Relaxed structures: Ag3AsS3Te

In Ag3AsS3Te, every Ag atom was replaced by Li or Au. Each began in the structure of Ag3AsS3Te, and the atoms and the lattice relaxed within its symmetry.

Ag3AsS3Te (R3m), relaxed in PBEsol (VASP):
{"group": "R3m", "cell": {"a": 9.293, "c": 10.299}, "sites": [["Ag", "9b", 0.0005, 0.5002, 0.6692], ["As", "3a", 0, 0, 0.1687], ["S", "9b", 0.2053, 0.4107, 0.7601], ["Te", "3a", 0, 0, 0.418]]}

Li3AsS3Te (R3m), relaxed in r2SCAN (VASP):
{"group": "R3m", "cell": {"a": 9.102, "c": 9.733}, "sites": [["As", "3a", 0, 0, 0.173], ["Li", "9b", 0.0165, 0.5083, 0.665], ["S", "9b", 0.2046, 0.4092, 0.758], ["Te", "3a", 0, 0, 0.4328]]}

Au3AsS3Te (R3m), held on the lattice of Ag3AsS3Te, relaxed in PBEsol (VASP):
{"group": "R3m", "cell": {"a": 9.293, "c": 10.298}, "sites": [["As", "3a", 0, 0, 0.1577], ["Au", "9b", 0.1722, 0.3445, 0.0186], ["S", "9b", 0.2051, 0.4101, 0.7499], ["Te", "3a", 0, 0, 0.4114]]}

Au3AsS3Te (R3m), held on the lattice of Ag3AsS3Te, relaxed in r2SCAN (VASP):
{"group": "R3m", "cell": {"a": 9.554, "c": 10.336}, "sites": [["As", "3a", 0, 0, 0.124], ["Au", "9b", 0.1796, 0.3592, 0.0606], ["S", "9b", 0.2093, 0.4186, 0.7285], ["Te", "3a", 0, 0, 0.3834]]}
